Relaxed structures from a DFT study of the etch step *ZrF5 + *O + HF(g) + H2O(g) → *ZrF5-F + *O-H + H2O(g) (HF splitting its H-F bond over ZrF5 and O, with H2O as the proton's relay) on fluorinated monoclinic ZrO2(-111), with 18.0 F per nm²

They can include metastable forms and reference structures, such as a clean host or a free molecule. Learned potentials proposed many of the starting structures, and made any amorphous part.

A slab (F49H3O49Zr36), relaxed in r2SCAN+rVV10 with the first 48 atoms held:
137
Lattice="11.9703 0 0 -4.9808 11.1149 0 0 0 27.5" pbc="T T F"
F 9.416 1.998 6.005
F 3.769 5.708 6.004
F -1.879 9.416 6
F 6.556 1.361 6.582
F 0.907 5.067 6.582
F 7.224 8.771 6.582
F 2.499 2.951 6.812
F 8.819 6.657 6.812
F 3.168 10.36 6.813
F -0.054 2.424 6.918
F 6.268 6.127 6.92
F 0.618 9.832 6.919
F 1.662 0.015 7.116
F 7.983 3.722 7.116
F 2.332 7.427 7.116
F 10.669 0.321 7.457
F 5.018 4.027 7.456
F -0.633 7.733 7.457
Zr 9.733 2.516 7.792
Zr 4.082 6.221 7.793
Zr -1.568 9.925 7.79
O 4.276 0.652 7.855
O -1.375 4.358 7.854
O 4.945 8.062 7.856
Zr 6.382 0.217 8.083
Zr 0.73 3.923 8.081
Zr 7.05 7.628 8.082
Zr 3.832 2.529 8.253
Zr -1.818 6.235 8.253
Zr 4.502 9.94 8.254
F 8.421 0.907 8.529
F 2.77 4.612 8.528
F -2.88 8.319 8.529
Zr 0.496 0.382 8.725
Zr 6.815 4.087 8.724
Zr 1.165 7.793 8.724
F 1.828 2.098 8.913
F 8.149 5.802 8.914
F 2.499 9.507 8.915
O 5.924 2.207 8.965
O 0.273 5.912 8.964
O 6.593 9.617 8.966
O -0.662 2.122 9.224
O 5.658 5.827 9.225
O 0.008 9.533 9.225
O 8.57 3.279 9.473
O 2.92 6.984 9.473
O -2.73 10.69 9.473
O 3.852 2.953 10.202
O -1.796 6.678 10.19
O 4.519 10.376 10.219
O 1.009 3.943 10.512
O 7.317 7.66 10.521
O 6.671 0.25 10.555
O 0.221 0.292 10.845
O 6.551 3.989 10.84
O 0.894 7.701 10.84
Zr -0.089 5.722 11.122
Zr 5.545 2.03 11.154
Zr 6.209 9.445 11.175
O 4.247 0.466 11.319
Zr -0.276 2.368 11.332
O -1.407 4.17 11.284
Zr 6.035 6.07 11.318
O 4.919 7.866 11.329
Zr 0.396 9.788 11.343
Zr 8.619 3.548 11.521
O 4.065 5.438 11.523
Zr 2.952 7.228 11.532
Zr -2.695 10.947 11.542
O 9.723 1.74 11.569
O -1.564 9.151 11.574
Zr -2.874 7.594 11.734
Zr 8.465 0.154 11.801
Zr 2.796 3.874 11.765
O 1.792 1.901 12.028
O 8.096 5.619 12.017
O 2.457 9.303 12.043
O 7.331 1.966 12.414
O 1.66 5.648 12.369
O -3.968 9.377 12.367
O 4.515 2.97 12.702
O -1.188 6.615 12.666
O 5.127 10.307 12.76
O -0.223 2.704 13.379
O 6.038 6.257 13.394
O 0.458 10.114 13.413
O 8.933 3.79 13.649
O 3.288 7.398 13.629
O 2.632 0.07 13.684
O 2.4 3.698 13.915
O -3.25 7.397 13.878
F 0.803 7.538 13.938
F 0.164 0.128 13.973
O 3.065 11.076 13.993
Zr 1.491 1.836 14.119
Zr 7.815 5.538 14.12
Zr 2.192 9.188 14.119
F 6.493 3.772 14.282
F -0.111 5.018 14.364
F 6.312 8.645 14.395
F 5.532 1.397 14.463
Zr 7.734 1.985 14.614
Zr -1.187 7.064 14.617
Zr 4.422 3.385 14.74
Zr 1.939 5.729 14.748
O 9.781 1.575 14.779
Zr -3.622 9.394 14.787
Zr 5.23 10.767 14.822
O -1.5 8.973 14.887
O 4.004 5.304 15.03
Zr -1.393 3.422 15.118
Zr 4.919 7.085 15.077
Zr -0.708 10.837 15.099
F 4.03 9.11 15.258
F 3.225 1.826 15.44
F -2.374 5.553 15.418
F 0.31 2.15 15.746
F 6.71 6.003 15.757
F 1.086 9.614 15.775
F 2.612 7.274 15.933
F 8.533 3.363 15.987
F 0.125 6.7 16.078
F 6.793 10.269 16.062
F -2.712 10.76 16.059
F 7.195 1.2 16.289
F 1.761 4.583 16.263
F -3.611 8.174 16.268
F 5.268 3.204 16.446
F 4.436 10.981 16.736
F 4.714 0.174 16.917
F -1.016 3.925 16.897
F 5.116 7.546 16.909
H 3.391 10.696 17.443
H 1.779 11.041 17.593
H 2.221 9.557 17.878
O 2.48 10.483 18.003

A slab (F49H3O49Zr36), relaxed in r2SCAN+rVV10 with the first 48 atoms held:
137
Lattice="11.9703 0 0 -4.9808 11.1149 0 0 0 27.5" pbc="T T F"
F 9.416 1.998 6.005
F 3.769 5.708 6.004
F -1.879 9.416 6
F 6.556 1.361 6.582
F 0.907 5.067 6.582
F 7.224 8.771 6.582
F 2.499 2.951 6.812
F 8.819 6.657 6.812
F 3.168 10.36 6.813
F -0.054 2.424 6.918
F 6.268 6.127 6.92
F 0.618 9.832 6.919
F 1.662 0.015 7.116
F 7.983 3.722 7.116
F 2.332 7.427 7.116
F 10.669 0.321 7.457
F 5.018 4.027 7.456
F -0.633 7.733 7.457
Zr 9.733 2.516 7.792
Zr 4.082 6.221 7.793
Zr -1.568 9.925 7.79
O 4.276 0.652 7.855
O -1.375 4.358 7.854
O 4.945 8.062 7.856
Zr 6.382 0.217 8.083
Zr 0.73 3.923 8.081
Zr 7.05 7.628 8.082
Zr 3.832 2.529 8.253
Zr -1.818 6.235 8.253
Zr 4.502 9.94 8.254
F 8.421 0.907 8.529
F 2.77 4.612 8.528
F -2.88 8.319 8.529
Zr 0.496 0.382 8.725
Zr 6.815 4.087 8.724
Zr 1.165 7.793 8.724
F 1.828 2.098 8.913
F 8.149 5.802 8.914
F 2.499 9.507 8.915
O 5.924 2.207 8.965
O 0.273 5.912 8.964
O 6.593 9.617 8.966
O -0.662 2.122 9.224
O 5.658 5.827 9.225
O 0.008 9.533 9.225
O 8.57 3.279 9.473
O 2.92 6.984 9.473
O -2.73 10.69 9.473
O 3.853 2.957 10.202
O -1.796 6.676 10.191
O 4.519 10.374 10.216
O 1.009 3.947 10.515
O 7.32 7.659 10.519
O 6.672 0.247 10.551
O 0.221 0.291 10.846
O 6.55 3.987 10.84
O 0.895 7.701 10.841
Zr 5.544 2.026 11.149
Zr -0.087 5.724 11.122
Zr 6.213 9.444 11.167
O 4.249 0.463 11.309
Zr -0.28 2.366 11.333
O -1.406 4.171 11.289
Zr 6.032 6.069 11.315
O 4.921 7.868 11.322
Zr 0.399 9.783 11.353
Zr 8.616 3.545 11.521
O 4.065 5.44 11.533
Zr 2.95 7.239 11.535
Zr -2.692 10.95 11.544
O 9.718 1.738 11.565
O -1.566 9.149 11.578
Zr -2.876 7.593 11.733
Zr 8.455 0.15 11.795
Zr 2.79 3.878 11.763
O 1.786 1.905 12.027
O 8.088 5.618 12.022
O 2.457 9.304 12.057
O 7.327 1.957 12.414
O 1.664 5.659 12.373
O -3.969 9.376 12.369
O 4.504 2.952 12.703
O -1.185 6.621 12.666
O 5.137 10.321 12.75
O -0.233 2.678 13.381
O 6.029 6.262 13.394
O 0.461 10.112 13.413
O 8.94 3.792 13.643
O 3.318 7.43 13.632
O 2.643 0.084 13.668
O 2.393 3.7 13.908
O -3.249 7.388 13.875
F 0.812 7.541 13.934
F 0.168 0.114 13.997
O 3.075 11.072 13.991
Zr 1.498 1.829 14.124
Zr 7.819 5.53 14.126
F 6.484 3.781 14.194
Zr 2.185 9.204 14.163
F -0.114 5.001 14.344
F 6.297 8.627 14.352
F 5.549 1.39 14.489
Zr 7.695 1.995 14.624
Zr -1.179 7.071 14.611
Zr 4.426 3.385 14.722
O 9.743 1.586 14.789
Zr 1.924 5.72 14.766
Zr -3.647 9.377 14.782
Zr 5.221 10.787 14.785
O -1.531 8.968 14.917
O 4 5.302 15.031
Zr 4.91 7.081 15.035
Zr -1.401 3.42 15.105
Zr -0.722 10.833 15.122
F 4.055 9.138 15.318
F 3.226 1.849 15.44
F -2.362 5.556 15.412
F 0.298 2.147 15.741
F 6.69 5.979 15.746
F 1.049 9.64 15.776
F 2.628 7.275 15.915
F 8.464 3.4 15.964
F -2.805 10.795 16.015
F 0.153 6.661 16.052
F 6.717 10.198 16.062
F 7.309 1.098 16.298
F 1.755 4.557 16.263
F 8.299 8.158 16.263
F 5.382 3.202 16.374
O 9.549 0.032 16.899
F 4.582 0.2 16.916
F -1.062 3.895 16.897
F 5.149 7.51 16.928
H 8.668 0.418 17.062
H 4.792 10.501 17.614
H 5.18 8.535 18.084
F 5.126 9.311 18.632

A slab (F49H3O49Zr36), relaxed in r2SCAN+rVV10 with the first 48 atoms held:
137
Lattice="11.9703 0 0 -4.9808 11.1149 0 0 0 27.5" pbc="T T F"
F 9.416 1.998 6.005
F 3.769 5.708 6.004
F -1.879 9.416 6
F 6.556 1.361 6.582
F 0.907 5.067 6.582
F 7.224 8.771 6.582
F 2.499 2.951 6.812
F 8.819 6.657 6.812
F 3.168 10.36 6.813
F -0.054 2.424 6.918
F 6.268 6.127 6.92
F 0.618 9.832 6.919
F 1.662 0.015 7.116
F 7.983 3.722 7.116
F 2.332 7.427 7.116
F 10.669 0.321 7.457
F 5.018 4.027 7.456
F -0.633 7.733 7.457
Zr 9.733 2.516 7.792
Zr 4.082 6.221 7.793
Zr -1.568 9.925 7.79
O 4.276 0.652 7.855
O -1.375 4.358 7.854
O 4.945 8.062 7.856
Zr 6.382 0.217 8.083
Zr 0.73 3.923 8.081
Zr 7.05 7.628 8.082
Zr 3.832 2.529 8.253
Zr -1.818 6.235 8.253
Zr 4.502 9.94 8.254
F 8.421 0.907 8.529
F 2.77 4.612 8.528
F -2.88 8.319 8.529
Zr 0.496 0.382 8.725
Zr 6.815 4.087 8.724
Zr 1.165 7.793 8.724
F 1.828 2.098 8.913
F 8.149 5.802 8.914
F 2.499 9.507 8.915
O 5.924 2.207 8.965
O 0.273 5.912 8.964
O 6.593 9.617 8.966
O -0.662 2.122 9.224
O 5.658 5.827 9.225
O 0.008 9.533 9.225
O 8.57 3.279 9.473
O 2.92 6.984 9.473
O -2.73 10.69 9.473
O 3.857 2.958 10.193
O -1.8 6.682 10.193
O 4.52 10.379 10.217
O 6.67 0.241 10.545
O 1.008 3.944 10.496
O 7.318 7.666 10.526
O 0.224 0.289 10.844
O 6.545 3.987 10.838
O 0.895 7.705 10.838
Zr 5.567 2.014 11.13
Zr -0.096 5.726 11.118
Zr 6.204 9.448 11.172
O 4.25 0.463 11.315
Zr -0.285 2.365 11.316
O -1.402 4.168 11.262
Zr 6.038 6.075 11.333
O 4.917 7.869 11.326
Zr 0.396 9.778 11.346
Zr 8.609 3.548 11.526
Zr 2.952 7.241 11.541
Zr -2.69 10.943 11.54
O 9.73 1.744 11.57
O 4.072 5.439 11.556
O -1.575 9.148 11.57
Zr 2.776 3.886 11.729
Zr -2.882 7.586 11.745
Zr 8.456 0.165 11.812
O 1.782 1.908 12.024
O 8.082 5.623 12.02
O 2.461 9.304 12.053
O 7.341 1.957 12.4
O 1.658 5.657 12.352
O -3.971 9.374 12.389
O 4.479 2.94 12.665
O -1.178 6.621 12.674
O 5.126 10.322 12.755
O -0.23 2.693 13.384
O 6.065 6.326 13.413
O 0.439 10.06 13.405
O 9.046 3.879 13.602
O 2.642 0.083 13.679
O 3.291 7.403 13.654
O 2.411 3.714 13.882
O -3.24 7.383 13.9
F 0.151 0.158 13.957
F 6.509 3.804 13.959
F 0.828 7.513 13.964
O 3.057 11.08 13.982
Zr 1.525 1.839 14.112
Zr 2.184 9.207 14.148
Zr 7.83 5.533 14.153
F 5.519 1.315 14.346
F -0.081 5.01 14.366
F 6.285 8.691 14.414
Zr 4.483 3.386 14.617
Zr -1.163 7.07 14.622
O 9.699 1.613 14.823
Zr 7.578 1.962 14.752
Zr 1.968 5.711 14.758
Zr -3.643 9.404 14.775
Zr 5.201 10.791 14.803
O -1.542 8.964 14.934
Zr -1.425 3.424 14.986
O 4.049 5.259 15.045
Zr 4.92 7.093 15.096
Zr -0.712 10.812 15.123
F 4.018 9.148 15.304
F 3.275 1.898 15.423
F -2.311 5.548 15.464
F 0.342 2.159 15.74
F 6.68 5.907 15.769
F 1.024 9.599 15.766
F 8.336 3.507 15.873
F 2.707 7.182 15.978
F -2.752 10.82 16.033
F 5.751 3.023 16.088
F 0.147 6.671 16.085
F 6.81 10.339 16.052
F 7.279 0.946 16.302
F 1.741 4.54 16.258
F 8.269 8.203 16.269
F 4.602 11.047 16.789
F 4.626 0.253 16.894
F 5.237 7.603 16.892
F -1.276 3.553 16.955
H 10.29 0.655 17.555
H 10.887 2.245 17.767
H -0.109 1.011 17.984
O 10.954 1.313 18.136

A slab (F49H3O49Zr36), relaxed in r2SCAN+rVV10 with the first 48 atoms held:
137
Lattice="11.9703 0 0 -4.9808 11.1149 0 0 0 27.5" pbc="T T F"
F 9.416 1.998 6.005
F 3.769 5.708 6.004
F -1.879 9.416 6
F 6.556 1.361 6.582
F 0.907 5.067 6.582
F 7.224 8.771 6.582
F 2.499 2.951 6.812
F 8.819 6.657 6.812
F 3.168 10.36 6.813
F -0.054 2.424 6.918
F 6.268 6.127 6.92
F 0.618 9.832 6.919
F 1.662 0.015 7.116
F 7.983 3.722 7.116
F 2.332 7.427 7.116
F 10.669 0.321 7.457
F 5.018 4.027 7.456
F -0.633 7.733 7.457
Zr 9.733 2.516 7.792
Zr 4.082 6.221 7.793
Zr -1.568 9.925 7.79
O 4.276 0.652 7.855
O -1.375 4.358 7.854
O 4.945 8.062 7.856
Zr 6.382 0.217 8.083
Zr 0.73 3.923 8.081
Zr 7.05 7.628 8.082
Zr 3.832 2.529 8.253
Zr -1.818 6.235 8.253
Zr 4.502 9.94 8.254
F 8.421 0.907 8.529
F 2.77 4.612 8.528
F -2.88 8.319 8.529
Zr 0.496 0.382 8.725
Zr 6.815 4.087 8.724
Zr 1.165 7.793 8.724
F 1.828 2.098 8.913
F 8.149 5.802 8.914
F 2.499 9.507 8.915
O 5.924 2.207 8.965
O 0.273 5.912 8.964
O 6.593 9.617 8.966
O -0.662 2.122 9.224
O 5.658 5.827 9.225
O 0.008 9.533 9.225
O 8.57 3.279 9.473
O 2.92 6.984 9.473
O -2.73 10.69 9.473
O 3.843 2.987 10.218
O -1.808 6.648 10.19
O 4.523 10.385 10.195
O 6.639 0.283 10.525
O 1.008 3.9 10.523
O 7.349 7.638 10.51
O 0.227 0.277 10.844
O 6.549 3.997 10.845
O 0.889 7.714 10.825
Zr -0.046 5.716 11.105
Zr 6.213 9.419 11.137
Zr 5.511 2.051 11.165
O 4.935 7.861 11.241
O 4.223 0.468 11.289
Zr -0.277 2.354 11.339
O -1.376 4.163 11.347
Zr 0.376 9.785 11.321
Zr 6.052 6.062 11.354
Zr 8.626 3.559 11.527
Zr -2.696 10.931 11.523
O 9.719 1.742 11.562
O 4.117 5.44 11.597
Zr 2.965 7.251 11.55
O -1.599 9.137 11.554
Zr 8.425 0.175 11.727
Zr -2.877 7.543 11.737
Zr 2.785 3.893 11.814
O 2.41 9.36 11.984
O 1.764 1.871 12.082
O 8.126 5.582 12.087
O 1.72 5.675 12.238
O 7.318 1.994 12.392
O -4.001 9.315 12.41
O -1.126 6.69 12.617
O 5.155 10.345 12.683
O 4.399 2.886 12.76
O 6.179 6.459 13.415
O 0.406 10.104 13.395
O -0.263 2.551 13.453
O 3.501 7.773 13.579
O -2.352 11.074 13.647
O 9.006 3.728 13.677
O 8.047 0.031 13.891
O 2.249 3.625 14.019
F 6.395 3.858 13.968
O -3.155 7.322 13.955
F 0.933 7.515 13.964
F -0.041 5.06 14.13
Zr 2.169 9.25 14.109
Zr 1.5 1.685 14.173
Zr 7.834 5.476 14.249
F -4.844 11.09 14.195
F 5.617 1.364 14.525
Zr -1.058 7.051 14.548
Zr 7.666 2.105 14.603
O 3.968 5.347 14.624
F 6.198 8.85 14.604
Zr -3.576 9.322 14.661
Zr 5.052 10.795 14.669
Zr 4.391 3.43 14.779
O 9.666 1.63 14.967
Zr 4.867 7.122 15.012
O -1.506 8.925 15.012
Zr -1.252 3.383 15.105
Zr -0.708 10.805 15.121
Zr 1.849 5.324 15.275
F 3.293 1.732 15.373
F -2.157 5.475 15.431
F 3.807 9.367 15.521
F 0.27 1.921 15.782
F 8.023 3.754 15.824
F 6.609 5.947 15.774
F 1.051 9.663 15.766
F 2.708 7.027 15.94
F -2.95 10.819 15.948
F 0.227 6.622 16.091
F 7.495 1.1 16.324
F 5.554 3.185 16.289
F 0.452 4.215 16.254
F 8.053 8.365 16.275
F 2.928 4.114 16.458
F 5.81 10.727 16.516
F 4.515 0.118 16.947
F 5.06 7.553 16.855
F 10.277 3.187 17.041
H 8.526 1.06 17.507
H 9.996 0.433 17.602
H 9.782 2.021 17.73
O 9.39 1.118 18.016

A slab (F49HO48Zr36), relaxed in r2SCAN+rVV10 with the first 48 atoms held:
134
Lattice="11.9703 0 0 -4.9808 11.1149 0 0 0 27.5" pbc="T T F"
F 9.416 1.998 6.005
F 3.769 5.708 6.004
F -1.879 9.416 6
F 6.556 1.361 6.582
F 0.907 5.067 6.582
F 7.224 8.771 6.582
F 2.499 2.951 6.812
F 8.819 6.657 6.812
F 3.168 10.36 6.813
F -0.054 2.424 6.918
F 6.268 6.127 6.92
F 0.618 9.832 6.919
F 1.662 0.015 7.116
F 7.983 3.722 7.116
F 2.332 7.427 7.116
F 10.669 0.321 7.457
F 5.018 4.027 7.456
F -0.633 7.733 7.457
Zr 9.733 2.516 7.792
Zr 4.082 6.221 7.793
Zr -1.568 9.925 7.79
O 4.276 0.652 7.855
O -1.375 4.358 7.854
O 4.945 8.062 7.856
Zr 6.382 0.217 8.083
Zr 0.73 3.923 8.081
Zr 7.05 7.628 8.082
Zr 3.832 2.529 8.253
Zr -1.818 6.235 8.253
Zr 4.502 9.94 8.254
F 8.421 0.907 8.529
F 2.77 4.612 8.528
F -2.88 8.319 8.529
Zr 0.496 0.382 8.725
Zr 6.815 4.087 8.724
Zr 1.165 7.793 8.724
F 1.828 2.098 8.913
F 8.149 5.802 8.914
F 2.499 9.507 8.915
O 5.924 2.207 8.965
O 0.273 5.912 8.964
O 6.593 9.617 8.966
O -0.662 2.122 9.224
O 5.658 5.827 9.225
O 0.008 9.533 9.225
O 8.57 3.279 9.473
O 2.92 6.984 9.473
O -2.73 10.69 9.473
O 3.846 2.938 10.207
O -1.809 6.666 10.201
O 4.524 10.365 10.23
O 1.006 3.943 10.483
O 6.67 0.251 10.557
O 7.314 7.68 10.553
O 0.228 0.297 10.838
O 6.545 3.982 10.841
O 0.879 7.687 10.835
Zr 5.561 2.012 11.127
Zr -0.102 5.739 11.134
Zr -0.263 2.375 11.232
Zr 6.183 9.455 11.229
O 4.256 0.458 11.33
O -1.387 4.168 11.337
Zr 6.035 6.072 11.328
O 4.908 7.866 11.338
Zr 0.399 9.769 11.335
O 9.742 1.76 11.485
O 4.059 5.418 11.532
Zr 2.945 7.219 11.54
O -1.594 9.144 11.525
Zr -2.691 10.933 11.537
Zr 8.621 3.559 11.553
Zr 8.485 0.166 11.821
Zr 2.774 3.88 11.766
Zr -2.889 7.601 11.76
O 8.093 5.626 12.006
O 2.446 9.274 12.016
O 1.752 1.918 12.059
O 7.351 1.978 12.394
O 1.64 5.626 12.359
O -3.982 9.407 12.416
O 4.469 2.92 12.707
O -1.187 6.619 12.709
O 5.137 10.369 12.823
O -0.322 2.547 13.389
O 6.009 6.26 13.382
O 0.352 9.905 13.396
H 10.783 2.017 13.466
O 2.692 0.085 13.647
O 3.295 7.402 13.645
O 8.894 3.851 13.725
O 2.387 3.673 13.925
O -3.269 7.394 13.899
O 2.901 11.03 13.86
F 6.47 3.793 13.973
F 0.813 7.422 14.027
Zr 1.569 1.758 14.15
Zr 7.799 5.553 14.124
Zr 2.155 9.147 14.119
F 0.125 0.159 14.179
O 9.603 1.629 14.202
F 5.568 1.196 14.322
F 6.242 8.559 14.34
F -0.164 4.875 14.489
Zr 7.617 1.955 14.604
Zr 4.517 3.34 14.654
Zr -1.206 7.017 14.673
Zr 1.916 5.63 14.856
Zr -3.795 9.334 14.874
Zr 5.019 10.934 14.958
O 4.042 5.2 15.053
Zr 4.878 7.069 15.089
O -1.639 8.908 15.065
Zr -0.75 10.721 15.085
F 3.327 1.845 15.433
Zr -1.429 3.287 15.413
F 3.953 9.199 15.371
F -2.433 5.555 15.506
F 0.609 2.564 15.727
F 6.63 5.833 15.752
F 1.04 9.608 15.754
F 5.955 2.784 16.021
F 2.704 7.165 15.962
F -2.949 10.877 15.957
F 8.25 0.581 16.083
F 8.546 3.131 16.081
F 0.119 6.622 16.125
F 6.489 10.092 16.125
F 10.633 1.356 16.302
F 8.132 8.109 16.324
F 1.853 4.623 16.442
F 4.579 0.181 16.856
F 5.184 7.542 16.891
F -1.115 4.002 17.111

A slab (F49HO48Zr36), relaxed in r2SCAN+rVV10 with the first 48 atoms held:
134
Lattice="11.9703 0 0 -4.9808 11.1149 0 0 0 27.5" pbc="T T F"
F 9.416 1.998 6.005
F 3.769 5.708 6.004
F -1.879 9.416 6
F 6.556 1.361 6.582
F 0.907 5.067 6.582
F 7.224 8.771 6.582
F 2.499 2.951 6.812
F 8.819 6.657 6.812
F 3.168 10.36 6.813
F -0.054 2.424 6.918
F 6.268 6.127 6.92
F 0.618 9.832 6.919
F 1.662 0.015 7.116
F 7.983 3.722 7.116
F 2.332 7.427 7.116
F 10.669 0.321 7.457
F 5.018 4.027 7.456
F -0.633 7.733 7.457
Zr 9.733 2.516 7.792
Zr 4.082 6.221 7.793
Zr -1.568 9.925 7.79
O 4.276 0.652 7.855
O -1.375 4.358 7.854
O 4.945 8.062 7.856
Zr 6.382 0.217 8.083
Zr 0.73 3.923 8.081
Zr 7.05 7.628 8.082
Zr 3.832 2.529 8.253
Zr -1.818 6.235 8.253
Zr 4.502 9.94 8.254
F 8.421 0.907 8.529
F 2.77 4.612 8.528
F -2.88 8.319 8.529
Zr 0.496 0.382 8.725
Zr 6.815 4.087 8.724
Zr 1.165 7.793 8.724
F 1.828 2.098 8.913
F 8.149 5.802 8.914
F 2.499 9.507 8.915
O 5.924 2.207 8.965
O 0.273 5.912 8.964
O 6.593 9.617 8.966
O -0.662 2.122 9.224
O 5.658 5.827 9.225
O 0.008 9.533 9.225
O 8.57 3.279 9.473
O 2.92 6.984 9.473
O -2.73 10.69 9.473
O 3.848 2.93 10.204
O -1.815 6.663 10.202
O 4.509 10.356 10.243
O 6.666 0.188 10.545
O 1.015 3.939 10.516
O 7.308 7.671 10.553
O 6.534 4.001 10.802
O 0.896 7.695 10.841
O 0.228 0.288 10.854
Zr 5.585 1.995 11.115
Zr -0.12 5.729 11.15
Zr 6.203 9.45 11.192
O -1.387 4.148 11.264
Zr 6.023 6.058 11.323
O 4.277 0.447 11.353
Zr -0.283 2.36 11.358
O 4.925 7.865 11.414
Zr 0.398 9.749 11.36
O 9.737 1.741 11.524
Zr 8.603 3.541 11.457
O 4.036 5.424 11.478
Zr 2.946 7.221 11.53
O -1.59 9.139 11.525
Zr -2.684 10.939 11.539
Zr 2.775 3.867 11.73
Zr 8.429 0.19 11.841
Zr -2.861 7.579 11.776
O 1.792 1.919 12.046
O 8.067 5.598 12.009
O 2.47 9.265 12.11
O 7.356 1.988 12.229
O 1.632 5.637 12.375
O -3.97 9.384 12.415
O 4.584 2.985 12.7
O -1.183 6.615 12.715
O 5.137 10.409 12.808
O 5.942 5.984 13.411
O 0.368 9.855 13.438
O -0.232 2.576 13.485
O 2.718 0.123 13.613
O 9.203 3.958 13.593
O 3.286 7.274 13.647
H 9.078 2.961 13.735
O 2.496 3.703 13.9
O 8.65 7.326 13.899
O 2.895 11.003 14.022
F 0.161 0.116 14.089
Zr 1.553 1.798 14.149
Zr 7.78 5.481 14.108
F 6.73 3.542 14.229
F 0.757 7.384 14.218
F 6.275 8.389 14.211
Zr 2.146 9.065 14.202
F 5.583 1.176 14.361
O 9.314 1.726 14.364
Zr 4.596 3.365 14.627
F -0.142 5.011 14.601
Zr 2.028 5.646 14.696
Zr -1.307 6.984 14.769
Zr -3.819 9.309 14.814
Zr 5.068 10.963 14.771
O -1.713 8.934 14.961
Zr 4.904 7.051 15.129
Zr -0.813 10.716 15.051
O 4.068 5.184 15.199
F 4.089 9.172 15.238
Zr 7.464 1.597 15.279
Zr -1.283 3.233 15.336
F 3.385 1.888 15.388
F 9.434 5.498 15.532
F 0.774 2.686 15.792
F 6.67 5.892 15.766
F 1.117 9.796 15.794
F 2.638 7.334 15.875
F -3.011 10.916 15.886
F 6.432 9.996 15.984
F 10.839 1.304 16.116
F 8.522 3.13 16.137
F 5.842 2.652 16.234
F 8.14 8.123 16.304
F 1.696 4.961 16.414
F -0.378 6.958 16.438
F 8.414 0.348 16.461
F 4.488 0.167 16.845
F 5.112 7.493 16.945
F -1.088 3.943 17.059

A slab (F49HO48Zr36), relaxed in r2SCAN+rVV10 with the first 48 atoms held:
134
Lattice="11.9703 0 0 -4.9808 11.1149 0 0 0 27.5" pbc="T T F"
F 9.416 1.998 6.005
F 3.769 5.708 6.004
F -1.879 9.416 6
F 6.556 1.361 6.582
F 0.907 5.067 6.582
F 7.224 8.771 6.582
F 2.499 2.951 6.812
F 8.819 6.657 6.812
F 3.168 10.36 6.813
F -0.054 2.424 6.918
F 6.268 6.127 6.92
F 0.618 9.832 6.919
F 1.662 0.015 7.116
F 7.983 3.722 7.116
F 2.332 7.427 7.116
F 10.669 0.321 7.457
F 5.018 4.027 7.456
F -0.633 7.733 7.457
Zr 9.733 2.516 7.792
Zr 4.082 6.221 7.793
Zr -1.568 9.925 7.79
O 4.276 0.652 7.855
O -1.375 4.358 7.854
O 4.945 8.062 7.856
Zr 6.382 0.217 8.083
Zr 0.73 3.923 8.081
Zr 7.05 7.628 8.082
Zr 3.832 2.529 8.253
Zr -1.818 6.235 8.253
Zr 4.502 9.94 8.254
F 8.421 0.907 8.529
F 2.77 4.612 8.528
F -2.88 8.319 8.529
Zr 0.496 0.382 8.725
Zr 6.815 4.087 8.724
Zr 1.165 7.793 8.724
F 1.828 2.098 8.913
F 8.149 5.802 8.914
F 2.499 9.507 8.915
O 5.924 2.207 8.965
O 0.273 5.912 8.964
O 6.593 9.617 8.966
O -0.662 2.122 9.224
O 5.658 5.827 9.225
O 0.008 9.533 9.225
O 8.57 3.279 9.473
O 2.92 6.984 9.473
O -2.73 10.69 9.473
O 3.837 2.928 10.207
O -1.812 6.665 10.205
O 4.526 10.357 10.221
O 6.672 0.24 10.547
O 0.995 3.933 10.508
O 7.316 7.691 10.572
O 0.221 0.291 10.833
O 6.539 3.986 10.838
O 0.886 7.68 10.837
Zr 5.568 2.009 11.119
Zr -0.124 5.753 11.15
Zr 6.186 9.451 11.22
O 4.267 0.455 11.32
Zr -0.3 2.344 11.267
O -1.393 4.165 11.345
Zr 6.032 6.072 11.332
O 4.897 7.861 11.333
Zr 0.395 9.763 11.328
O 9.736 1.753 11.474
O 4.032 5.407 11.53
Zr 2.948 7.21 11.53
O -1.597 9.156 11.514
Zr -2.692 10.956 11.543
Zr 8.615 3.566 11.558
Zr 8.478 0.163 11.798
Zr 2.763 3.846 11.758
Zr -2.863 7.603 11.778
O 8.089 5.635 11.992
O 2.455 9.263 12.017
O 1.717 1.905 12.099
O 7.348 1.982 12.371
O 1.608 5.606 12.417
O -3.975 9.433 12.439
O 4.477 2.915 12.689
O -1.154 6.646 12.733
O 5.123 10.354 12.791
H 0.095 3.804 13.432
O 5.984 6.244 13.372
O 0.357 9.841 13.393
O -0.202 2.881 13.45
O 2.754 0.126 13.616
O 8.881 3.877 13.702
O 3.258 7.357 13.651
O 2.907 11.037 13.831
O -3.287 7.403 13.888
F 0.058 0.33 14.003
O 2.436 3.666 13.951
F 6.478 3.795 13.968
Zr 7.787 5.562 14.108
Zr 2.158 9.147 14.112
Zr 1.599 1.741 14.245
O 9.596 1.684 14.179
F 5.581 1.189 14.284
F 0.8 7.413 14.316
F 6.248 8.528 14.279
Zr 7.633 1.966 14.584
Zr 4.545 3.343 14.635
F -0.148 5.056 14.666
Zr 2.049 5.659 14.744
Zr -1.292 7.074 14.784
Zr -3.829 9.393 14.792
Zr 4.993 11.003 14.873
O -1.724 9.021 15.012
O 4.102 5.204 15.068
Zr 4.907 7.102 15.131
Zr -0.724 10.747 15.063
F 3.984 9.21 15.308
Zr -1.455 3.263 15.397
F 3.392 1.85 15.466
F 9.459 5.549 15.503
F 1.111 9.77 15.747
F 1.82 -0.001 15.803
F 0.624 2.597 15.779
F 6.63 5.874 15.754
F 5.949 2.755 16.013
F 2.793 7.169 15.98
F 6.494 10.139 15.985
F 8.24 0.589 16.059
F 8.514 3.145 16.065
F 10.631 1.362 16.282
F 8.133 8.182 16.264
F 1.757 4.822 16.406
F -0.412 6.978 16.477
F 5.257 7.633 16.903
F -0.638 11.109 16.917
F -1.177 3.976 17.106
